Relaxed structures: In0.4375Ga0.5625P/GaP on AlP(001)

Each layer is strained to the substrate's lattice, and an alloy is one quasirandom cell.

Bulk In0.4375Ga0.5625P, strained in its (001) plane (9 Ga, 7 In and 16 P atoms), relaxed in r2SCAN+rVV10:
32
Lattice="7.7259 0 0 0 7.7259 0 0 0 11.5842" pbc="T T T"
Ga 3.898 3.894 0.791
In 7.688 3.903 0.776
Ga 3.902 7.689 0.797
In 7.691 7.684 0.773
P 2.031 3.968 2.178
P 2.021 7.616 2.199
P 5.708 0 2.313
P 5.69 3.864 2.291
In 1.976 1.942 3.646
Ga 1.985 5.777 3.642
Ga 5.751 5.78 3.648
Ga 5.74 1.947 3.656
P 0.003 5.711 4.932
P 7.617 2.024 5.043
P 3.869 5.794 5.064
P 3.966 1.927 5.173
Ga 7.686 3.903 6.444
Ga 3.89 3.894 6.459
Ga 3.9 7.691 6.467
In 7.688 7.695 6.468
P 1.935 3.866 7.748
P 2.042 0.004 7.847
P 5.775 3.968 7.867
P 5.681 7.623 7.968
In 2.004 1.961 9.385
In 5.735 1.957 9.389
In 1.993 5.771 9.382
Ga 5.732 5.772 9.383
P 7.62 5.792 10.73
P 0.009 1.933 10.855
P 3.97 5.779 10.957
P 3.87 1.939 11.079

A superlattice of the two layers (38 Ga, 10 In and 48 P atoms), relaxed in r2SCAN:
96
Lattice="7.7259 0 0 0 7.7259 0 0 0 33.613" pbc="T T T"
Ga 3.882 3.88 0.763
In 7.703 3.877 0.79
Ga 3.884 7.709 0.807
In 7.705 7.712 0.797
P 2.041 3.945 2.192
P 2.024 7.639 2.23
P 5.701 0.006 2.311
P 5.679 3.861 2.272
Ga 1.985 5.774 3.641
Ga 5.745 5.778 3.641
In 1.973 1.946 3.689
Ga 5.73 1.953 3.66
P 7.724 5.709 4.933
P 7.602 2.026 5.06
P 3.868 5.792 5.068
P 3.97 1.928 5.195
Ga 3.889 3.897 6.473
Ga 7.681 3.907 6.457
Ga 3.898 7.687 6.479
In 7.683 7.691 6.483
P 1.932 3.868 7.761
P 2.04 0.003 7.863
P 5.771 3.969 7.883
P 5.676 7.622 7.986
In 2.007 1.964 9.404
In 5.733 1.959 9.406
In 1.992 5.769 9.403
Ga 5.726 5.769 9.398
P 7.614 5.788 10.743
P 0.008 1.935 10.872
P 3.97 5.769 10.98
P 3.871 1.948 11.108
Ga 3.902 3.897 12.427
In 7.683 3.905 12.379
Ga 3.903 7.686 12.393
In 7.684 7.68 12.367
P 2.014 3.981 13.798
P 2.02 7.603 13.781
P 5.709 3.864 13.93
P 5.704 7.721 13.913
In 1.958 1.924 15.218
Ga 5.756 1.926 15.278
Ga 1.966 5.796 15.263
Ga 5.761 5.797 15.277
P 0.002 5.797 16.601
P 3.938 1.929 16.743
P 7.641 1.927 16.674
P 3.861 5.795 16.671
Ga 3.877 3.879 18.046
Ga 7.709 3.879 17.999
Ga 3.877 7.708 18.049
Ga 7.709 7.708 18.005
P 1.92 3.865 19.362
P 5.805 3.881 19.394
P 1.92 7.723 19.365
P 5.804 7.706 19.398
Ga 1.926 1.932 20.722
Ga 5.801 1.931 20.729
Ga 1.926 5.793 20.728
Ga 5.802 5.793 20.762
P 0.003 1.931 22.087
P 3.862 1.932 22.079
P 0.009 5.794 22.101
P 3.856 5.794 22.092
Ga 0.005 0.003 23.445
Ga 3.862 0.003 23.445
Ga 0.006 3.86 23.445
Ga 3.862 3.86 23.445
P 1.931 0.002 24.802
P 5.8 0.001 24.798
P 1.931 3.861 24.801
P 5.8 3.863 24.797
Ga 1.928 1.932 26.154
Ga 5.804 1.932 26.154
Ga 1.928 5.794 26.155
Ga 5.804 5.794 26.154
P 0.005 1.933 27.524
P 3.864 1.933 27.49
P 0.004 5.794 27.528
P 3.865 5.794 27.495
Ga 3.864 0.004 28.838
Ga 3.864 3.86 28.842
Ga 0.007 0.004 28.887
Ga 0.007 3.86 28.893
P 1.962 0.003 30.223
P 5.771 0.008 30.209
P 1.964 3.862 30.231
P 5.77 3.856 30.217
Ga 1.977 1.928 31.592
Ga 5.757 1.928 31.584
Ga 1.978 5.799 31.583
Ga 5.761 5.799 31.551
P 0.001 1.929 32.85
P 7.715 5.797 32.82
P 3.87 1.922 33.031
P 3.889 5.805 32.998
